Relaxed structures from a DFT study of Pt on Si's site next to S on Si's site in Si (Fd-3m)

They can include metastable forms, forms that only their symmetry keeps from distorting, and reference structures, such as a clean host or a free molecule. Many lattices were held, and may come from another functional. Learned potentials proposed many of the starting structures, and made any amorphous part.

A supercell with the defect (1 Pt, 1 S and 214 Si atoms, charge +2), relaxed in r2SCAN:
216
Lattice="16.3327 0 0 0 0 16.3327 0 -16.3327 0" pbc="T T T"
Si 11.566 -15.654 0.53
Si 0.684 -15.65 0.676
Si 6.148 -15.681 0.655
Si 3.417 -12.945 0.679
Si 8.854 -12.92 0.673
Si 14.301 -12.92 0.674
Si 0.679 -10.21 0.681
Si 6.125 -10.214 0.681
Si 11.571 -10.204 0.676
Si 3.39 -7.499 0.691
Si 8.841 -7.499 0.686
Si 14.276 -7.471 0.679
Si 0.675 -4.764 0.682
Si 6.072 -4.816 0.738
Si 11.541 -4.741 0.655
Si 3.389 -2.047 0.686
Si 14.301 -2.034 0.673
S 8.688 -2.2 0.839
Si 4.784 -14.312 2.044
Si 10.207 -14.329 1.977
Si 15.648 -14.293 2.029
Si 2.044 -11.58 2.037
Si 7.487 -11.57 2.041
Si 12.928 -11.573 2.029
Si 4.754 -8.863 2.044
Si 10.208 -8.853 2.043
Si 15.641 -8.845 2.037
Si 2.026 -6.135 2.044
Si 12.91 -6.104 2.044
Si 15.651 -3.402 2.041
Si 2.035 -0.68 2.043
Si 12.892 -0.681 1.976
Si 7.468 -6.169 2.06
Si 10.179 -3.488 2.126
Si 4.72 -3.421 2.06
Si 7.401 -0.71 2.126
Si 3.404 -15.66 3.4
Si 8.873 -15.681 3.379
Si 14.266 -15.648 3.374
Si 11.573 -12.955 3.374
Si 0.678 -12.935 3.398
Si 6.129 -12.936 3.398
Si 3.396 -10.221 3.406
Si 8.846 -10.214 3.403
Si 14.286 -10.211 3.398
Si 0.668 -7.493 3.406
Si 6.105 -7.515 3.423
Si 11.561 -7.485 3.4
Si 3.374 -4.784 3.423
Si 14.285 -4.759 3.398
Si 0.675 -2.043 3.403
Si 11.541 -2.016 3.379
Si 8.789 -4.817 3.455
Si 6.072 -2.099 3.455
Si 7.483 -14.312 4.743
Si 10.205 -11.587 4.744
Si 12.909 -3.405 4.743
Si 15.634 -0.683 4.744
Si 2.043 -14.294 4.757
Si 12.927 -14.294 4.753
Si 4.763 -11.579 4.764
Si 15.652 -11.569 4.756
Si 2.036 -8.852 4.764
Si 7.483 -8.863 4.774
Si 12.928 -8.845 4.757
Si 4.753 -6.136 4.775
Si 10.21 -6.145 4.784
Si 15.643 -6.125 4.764
Si 2.026 -3.405 4.774
Si 7.468 -3.421 4.808
Si 4.743 -0.679 4.784
Si 10.203 -0.685 4.779
Si 0.676 -15.653 6.112
Si 6.128 -15.66 6.124
Si 11.571 -15.65 6.124
Si 3.402 -12.936 6.125
Si 8.849 -12.945 6.11
Si 14.292 -12.929 6.114
Si 0.678 -10.211 6.124
Si 6.121 -10.221 6.132
Si 11.568 -10.213 6.112
Si 3.393 -7.495 6.134
Si 8.837 -7.499 6.138
Si 14.285 -7.486 6.125
Si 0.668 -4.767 6.132
Si 11.561 -4.761 6.124
Si 3.39 -2.052 6.138
Si 8.841 -2.047 6.138
Si 14.276 -2.04 6.11
Si 6.105 -4.784 6.153
Si 4.771 -14.294 7.484
Si 10.211 -14.289 7.481
Si 15.659 -14.287 7.473
Si 2.045 -11.569 7.482
Si 7.49 -11.58 7.483
Si 12.934 -11.562 7.473
Si 4.763 -8.852 7.491
Si 10.207 -8.85 7.489
Si 15.652 -8.843 7.482
Si 2.036 -6.125 7.491
Si 7.483 -6.135 7.502
Si 12.927 -6.118 7.484
Si 4.754 -3.405 7.502
Si 10.208 -3.404 7.492
Si 15.641 -3.398 7.483
Si 2.038 -0.681 7.489
Si 7.485 -0.68 7.492
Si 12.932 -0.678 7.481
Si 8.851 -15.65 8.843
Si 14.301 -15.648 8.832
Si 0.686 -12.928 8.841
Si 6.129 -12.935 8.85
Si 11.573 -12.92 8.832
Si 3.403 -10.211 8.85
Si 8.846 -10.21 8.849
Si 14.293 -10.202 8.841
Si 0.678 -7.486 8.85
Si 14.286 -4.76 8.85
Si 0.679 -2.042 8.848
Si 11.571 -2.037 8.843
Si 3.416 -15.653 8.851
Si 6.121 -7.493 8.86
Si 11.568 -7.473 8.851
Si 3.396 -4.767 8.86
Si 8.846 -4.764 8.852
Si 6.125 -2.043 8.852
Si 2.055 -14.287 10.201
Si 7.498 -14.293 10.212
Si 12.951 -14.271 10.179
Si 4.772 -11.569 10.208
Si 10.219 -11.562 10.201
Si 15.662 -11.559 10.198
Si 2.045 -8.843 10.208
Si 7.49 -8.844 10.219
Si 12.934 -8.834 10.201
Si 4.763 -6.125 10.218
Si 10.205 -6.105 10.226
Si 15.652 -6.117 10.208
Si 2.044 -3.398 10.219
Si 7.487 -3.402 10.21
Si 12.928 -3.39 10.212
Si 4.783 -0.684 10.226
Si 10.218 -0.67 10.201
Si 15.659 -0.67 10.201
Si 11.593 -15.628 11.532
Si 0.695 -15.648 11.558
Si 6.153 -15.648 11.594
Si 3.413 -12.929 11.568
Si 8.854 -12.92 11.559
Si 14.303 -12.918 11.557
Si 0.686 -10.202 11.567
Si 6.129 -10.211 11.574
Si 11.573 -10.193 11.558
Si 3.403 -7.486 11.575
Si 8.849 -7.471 11.584
Si 14.292 -7.475 11.568
Si 0.678 -4.76 11.574
Si 6.13 -4.759 11.575
Si 11.573 -4.735 11.594
Si 3.417 -2.04 11.584
Si 8.854 -2.034 11.559
Si 14.301 -2.035 11.559
Si 4.774 -14.294 12.933
Si 10.256 -14.264 12.903
Si 15.681 -14.27 12.909
Si 2.054 -11.562 12.926
Si 7.498 -11.573 12.932
Si 12.951 -11.54 12.909
Si 4.771 -8.845 12.933
Si 10.211 -8.842 12.928
Si 15.659 -8.834 12.926
Si 2.043 -6.118 12.933
Si 12.927 -6.114 12.933
Si 15.648 -3.39 12.932
Si 2.046 -0.678 12.928
Si 12.957 -0.633 12.903
Si 7.483 -6.104 12.951
Si 4.784 -3.405 12.951
Si 10.207 -3.338 12.968
Si 7.551 -0.681 12.968
Si 8.997 -15.654 14.294
Si 3.403 -15.65 14.288
Si 14.329 -15.628 14.267
Si 6.153 -12.955 14.287
Si 0.695 -12.92 14.287
Si 11.593 -12.892 14.267
Si 3.416 -10.213 14.292
Si 8.851 -10.204 14.289
Si 14.302 -10.193 14.287
Si 0.676 -7.473 14.292
Si 6.128 -7.485 14.299
Si 11.572 -7.485 14.288
Si 3.404 -4.761 14.299
Si 8.872 -4.74 14.32
Si 14.266 -4.735 14.287
Si 0.684 -2.037 14.289
Si 6.148 -2.016 14.32
Si 11.567 -1.892 14.294
Si 2.046 -14.289 15.649
Si 12.957 -14.264 15.604
Si 10.218 -11.562 15.642
Si 15.659 -11.562 15.641
Si 12.932 -8.842 15.649
Si 15.659 -0.67 15.642
Si 7.55 -14.328 15.653
Si 4.783 -11.587 15.655
Si 2.038 -8.85 15.653
Si 7.485 -8.853 15.652
Si 4.743 -6.145 15.651
Si 10.203 -6.14 15.657
Si 15.634 -6.105 15.655
Si 7.401 -3.487 15.681
Si 2.035 -3.404 15.652
Si 12.893 -3.338 15.653
Si 4.748 -0.685 15.657
Pt 10.107 -0.782 15.753
